Relaxed surfaces of MgAl2O4 (Fd-3m)

Miller indices refer to the conventional cell with roughly a = 8.1 Å. A slab's termination, or an adsorbate's site, needn't be the most stable one. Unless it was free, the lattice is the bulk crystal's, which may come from another functional.

A (100) slab (24 Al, 12 Mg and 48 O atoms), relaxed in r2SCAN:
84
Lattice="8.0846 0 0 0 8.0846 0 0 0 26.4468" pbc="T T F"
O 1.901 2.085 7.994
O 0.149 3.837 8.038
O 5.811 6.259 8.038
O 4.059 8.011 7.994
Mg 1.982 0.007 8.214
O 7.974 0.18 8.229
O 6.07 1.83 8.229
Mg 3.978 2.004 8.212
O 3.805 4.096 8.229
O 2.155 6 8.229
Al 8.059 2.06 8.298
Al 1.925 4.012 8.298
Al 4.034 6.084 8.298
Al 5.986 8.035 8.298
Mg 7.022 5.048 8.965
O 6.143 0.104 10.121
O 7.901 1.907 10.121
O 2.078 4.169 10.121
O 3.882 5.927 10.121
Al 6.02 2.043 10.203
O 4.138 2.163 10.225
Al 4.017 4.046 10.203
Al 1.942 6.05 10.203
O 1.822 7.932 10.226
Al 8.024 8.053 10.203
O 5.933 3.958 10.254
O 0.027 6.137 10.254
Mg 0.968 3.017 11.207
Mg 4.991 7.078 11.207
O 5.897 2.134 12.084
O 4.108 3.923 12.084
O 1.852 6.173 12.084
O 0.063 7.962 12.084
Al 1.981 0.007 12.155
Al 3.978 2.004 12.155
Al 6.023 4.049 12.179
Al 8.021 6.047 12.179
O 3.875 0.11 12.298
O 2.084 1.901 12.298
O 7.925 4.145 12.303
O 6.12 5.95 12.303
Mg 7.022 1.006 13.195
Mg 2.98 5.048 13.195
O 2.084 0.11 14.093
O 3.875 1.901 14.093
O 6.12 4.145 14.088
O 7.925 5.95 14.088
Al 3.978 0.007 14.236
Al 1.981 2.004 14.236
Al 8.021 4.049 14.212
Al 6.023 6.047 14.212
O 0.063 2.134 14.307
O 1.852 3.923 14.307
O 4.108 6.173 14.307
O 5.897 7.962 14.307
Mg 4.991 3.017 15.184
Mg 0.968 7.078 15.184
O 0.027 3.958 16.137
O 5.933 6.137 16.137
Al 8.024 2.043 16.188
O 1.822 2.164 16.165
Al 1.942 4.046 16.188
Al 4.017 6.05 16.188
O 4.138 7.932 16.165
Al 6.02 8.053 16.188
O 7.901 0.104 16.27
O 6.143 1.907 16.269
O 3.882 4.169 16.27
O 2.078 5.927 16.269
Mg 7.022 5.048 17.426
Al 5.986 2.06 18.093
Al 4.034 4.011 18.093
Al 1.925 6.084 18.093
Al 8.059 8.035 18.093
Mg 3.978 0.007 18.178
O 6.07 0.181 18.162
O 7.974 1.831 18.162
Mg 1.982 2.004 18.177
O 2.155 4.095 18.162
O 3.805 6 18.162
O 4.059 2.084 18.396
O 5.811 3.836 18.353
O 0.149 6.259 18.353
O 1.901 8.011 18.396
